Relaxed structures: GaSb/In0.8125Ga0.1875As0.375Sb0.625 on GaSb(001)

Each layer is strained to the substrate's lattice, and an alloy is one quasirandom cell.

Bulk In0.8125Ga0.1875As0.375Sb0.625, strained in its (001) plane (6 As, 3 Ga, 13 In and 10 Sb atoms), relaxed in r2SCAN+rVV10:
32
Lattice="8.6394 0 0 0 8.6394 0 0 0 12.9133" pbc="T T T"
In 0.046 4.458 0.832
In 0.04 8.508 0.826
In 4.242 8.597 0.942
In 4.256 4.368 0.953
As 2.101 4.365 2.481
As 2.103 8.59 2.455
Sb 6.526 4.447 2.59
Sb 6.501 8.522 2.55
In 2.039 2.14 3.954
In 6.604 2.143 4.125
In 2.13 6.495 4.061
Ga 6.505 6.508 4.214
As 4.39 6.489 5.501
Sb 4.29 2.169 5.628
As 8.567 6.568 5.606
As 0.035 2.048 5.707
In 8.615 4.337 7.075
Ga 8.619 8.592 7.082
In 4.366 4.477 7.18
In 4.356 8.5 7.18
Sb 2.046 8.575 8.701
Sb 2.138 4.366 8.791
Sb 6.608 8.526 8.828
Sb 6.528 4.438 8.924
In 2.15 2.127 10.399
In 6.486 2.137 10.473
In 2.046 6.496 10.532
Ga 6.615 6.505 10.557
Sb 4.397 6.492 12.045
As 8.571 6.484 12.07
Sb 0.025 2.163 12.176
Sb 4.289 2.155 12.172

A superlattice of the two layers (11 As, 28 Ga, 20 In and 37 Sb atoms), relaxed in r2SCAN:
96
Lattice="8.6394 0 0 0 8.6394 0 0 0 37.6969" pbc="T T T"
Ga 0.006 4.339 0.691
Ga 4.311 4.426 0.741
Ga 4.311 8.537 0.74
Ga 0.007 8.624 0.676
Sb 6.489 4.334 2.24
Sb 2.144 8.6 2.249
Sb 6.493 8.628 2.235
Sb 2.147 4.362 2.254
Ga 2.158 2.159 3.739
Ga 6.477 2.159 3.757
Ga 2.136 6.483 3.819
Ga 6.502 6.483 3.784
Sb 0.002 2.161 5.292
Sb 4.313 2.16 5.291
Sb 4.326 6.481 5.306
Sb 8.631 6.481 5.347
Ga 4.319 0.004 6.835
Ga 8.638 0.013 6.849
Ga 4.319 4.318 6.835
Ga 8.638 4.309 6.85
Sb 2.161 0.003 8.377
Sb 6.476 0.005 8.373
Sb 2.161 4.317 8.378
Sb 6.476 4.315 8.375
Ga 2.159 2.159 9.915
Ga 6.477 2.159 9.906
Ga 2.158 6.481 9.914
Ga 6.478 6.481 9.904
Sb 4.325 2.158 11.437
Sb 8.632 2.158 11.444
Sb 4.323 6.481 11.445
Sb 8.633 6.481 11.448
Ga 4.326 0.007 12.976
Ga 8.632 0.003 12.988
Ga 4.327 4.313 12.97
Ga 8.631 4.317 12.979
Sb 2.168 0.013 14.499
Sb 6.471 0.004 14.534
Sb 2.165 4.305 14.486
Sb 6.472 4.313 14.524
Ga 2.182 6.472 15.989
Ga 2.164 2.166 16.05
Ga 6.474 2.164 16.085
Ga 6.46 6.473 16.062
Sb 0.036 6.474 17.501
Sb 0.015 2.166 17.587
Sb 4.302 2.177 17.609
Sb 4.283 6.461 17.576
In 0.077 4.363 19.304
In 0.072 8.597 19.286
In 4.229 8.625 19.328
In 4.241 4.334 19.392
As 2.132 8.629 20.91
As 2.117 4.325 20.958
Sb 6.522 4.43 21.019
Sb 6.49 8.53 20.96
In 2.065 2.134 22.461
In 2.132 6.499 22.488
In 6.589 2.134 22.574
Ga 6.507 6.509 22.635
As 4.394 6.492 23.942
As 8.567 6.569 24.043
Sb 4.308 2.168 24.126
As 0.021 2.047 24.162
In 8.611 4.34 25.534
Ga 8.614 8.59 25.536
In 4.369 4.494 25.649
In 4.358 8.486 25.652
Sb 2.038 8.57 27.165
Sb 2.134 4.369 27.261
Sb 6.614 8.52 27.296
Sb 6.531 4.442 27.398
In 2.145 2.122 28.873
In 6.487 2.133 28.945
In 2.04 6.499 29.011
Ga 6.621 6.508 29.033
Sb 4.4 6.507 30.516
Sb 4.289 2.139 30.647
As 8.569 6.49 30.558
Sb 0.02 2.16 30.666
In 0.032 4.463 32.238
In 0.03 8.506 32.249
In 4.256 4.371 32.315
In 4.25 8.592 32.36
As 2.116 4.384 33.849
As 2.104 8.579 33.871
Sb 6.495 4.458 33.988
Sb 6.5 8.507 34.006
In 2.053 2.166 35.315
In 6.607 2.167 35.537
In 2.148 6.475 35.483
Ga 6.477 6.479 35.675
Sb 4.273 2.163 37.033
As 4.368 6.48 37.021
As 8.58 6.475 37.023
As 0.069 2.167 37.084
